Relaxed structures: Si0.375Ge0.625/Si0.125Ge0.875 on Ge(110)

Each layer is strained to the substrate's lattice, and an alloy is one quasirandom cell.

A superlattice of the two layers (Ge96Si32), relaxed in r2SCAN:
128
Lattice="7.9903 0 0 0 11.3 0 0 0 31.483" pbc="T T T"
Si 0 0.005 0.982
Si 3.995 0.005 0.983
Ge 1.999 4.244 0.977
Ge 5.992 4.229 1.024
Ge 0.002 5.662 0.987
Ge 3.993 5.668 0.992
Ge 1.999 9.927 1.01
Ge 5.992 9.94 0.959
Ge 4.031 1.39 2.946
Ge 2.001 2.786 2.938
Ge 0.025 7.12 2.948
Ge 7.956 1.391 2.957
Si 5.99 2.816 2.973
Ge 3.971 7.12 2.965
Si 1.996 8.52 2.97
Ge 5.995 8.533 2.967
Ge 1.996 4.21 4.921
Si 5.992 4.216 4.871
Ge 4.02 5.63 4.921
Ge 7.965 5.615 4.879
Si 1.999 9.927 4.869
Si 5.992 9.951 4.906
Si 0.004 11.276 4.924
Si 3.992 11.261 4.887
Si 0.027 1.389 6.837
Ge 3.967 1.391 6.828
Si 1.971 2.769 6.838
Ge 6.021 2.789 6.813
Si 4.003 7.082 6.833
Ge 7.982 7.085 6.826
Ge 2.026 8.487 6.809
Ge 5.963 8.494 6.815
Si 0.001 0.025 8.775
Si 3.995 0.01 8.792
Ge 1.997 4.213 8.763
Ge 5.992 4.222 8.816
Ge 0.004 5.653 8.799
Ge 3.99 5.669 8.773
Ge 1.999 9.928 8.815
Ge 5.993 9.953 8.783
Ge 4.028 1.393 10.753
Ge 7.959 1.395 10.766
Ge 2.003 2.795 10.758
Si 5.988 2.818 10.771
Ge 0.03 7.113 10.76
Ge 3.967 7.11 10.765
Si 1.995 8.521 10.775
Ge 5.996 8.525 10.777
Ge 1.995 4.216 12.742
Si 5.993 4.221 12.666
Ge 4.02 5.636 12.733
Ge 7.965 5.616 12.692
Si 1.999 9.923 12.676
Si 5.991 9.944 12.717
Si 0.003 11.27 12.731
Si 3.993 11.257 12.686
Si 0.023 1.382 14.646
Ge 3.97 1.406 14.607
Ge 6.025 2.79 14.6
Ge 7.98 7.081 14.64
Ge 2.02 8.479 14.612
Ge 5.968 8.496 14.636
Si 1.966 2.764 14.652
Si 4.003 7.084 14.652
Si 0.006 0.043 16.61
Ge 3.989 0.006 16.613
Ge 1.991 4.198 16.582
Ge 5.997 4.221 16.594
Ge 0.007 5.641 16.608
Ge 3.987 5.646 16.575
Ge 1.965 9.917 16.609
Ge 6.025 9.929 16.623
Si 0.012 1.393 18.563
Ge 3.982 1.417 18.601
Ge 1.965 2.821 18.614
Ge 6.023 2.783 18.583
Ge 0.014 7.053 18.601
Ge 3.982 7.057 18.577
Ge 1.992 8.499 18.612
Ge 5.998 8.461 18.585
Ge 0.028 11.293 20.535
Si 1.989 4.226 20.569
Ge 6.002 4.223 20.564
Ge 0.029 5.621 20.578
Ge 3.967 5.616 20.562
Si 1.992 9.891 20.568
Ge 5.998 9.888 20.563
Ge 3.967 11.27 20.571
Ge 3.985 1.41 22.549
Ge 1.991 2.835 22.528
Ge 0.009 7.064 22.549
Ge 3.986 7.07 22.545
Ge 1.989 8.507 22.533
Ge 0.009 1.387 22.567
Ge 5.997 2.805 22.553
Ge 6.002 8.477 22.554
Ge 3.99 0.002 24.545
Ge 1.993 4.229 24.537
Ge 5.998 4.229 24.544
Ge 3.99 5.645 24.536
Ge 0.006 5.651 24.538
Ge 1.965 9.917 24.546
Ge 6.025 9.917 24.541
Si 0.005 0.024 24.559
Si 0.009 1.389 26.496
Ge 3.986 1.414 26.537
Ge 1.964 2.812 26.537
Ge 6.025 2.783 26.527
Ge 0.01 7.06 26.531
Ge 3.987 7.068 26.52
Ge 1.993 8.499 26.549
Ge 5.998 8.469 26.518
Si 1.99 4.22 28.49
Ge 6.001 4.218 28.513
Ge 0.03 5.619 28.507
Ge 3.967 5.61 28.491
Si 1.992 9.895 28.504
Ge 5.999 9.896 28.494
Ge 0.029 11.299 28.47
Ge 3.967 11.273 28.514
Ge 0.013 1.395 30.499
Ge 3.981 1.394 30.512
Ge 1.998 2.84 30.457
Ge 5.992 2.803 30.509
Ge 0.011 7.068 30.476
Ge 3.985 7.067 30.468
Ge 1.995 8.514 30.472
Ge 5.996 8.474 30.475
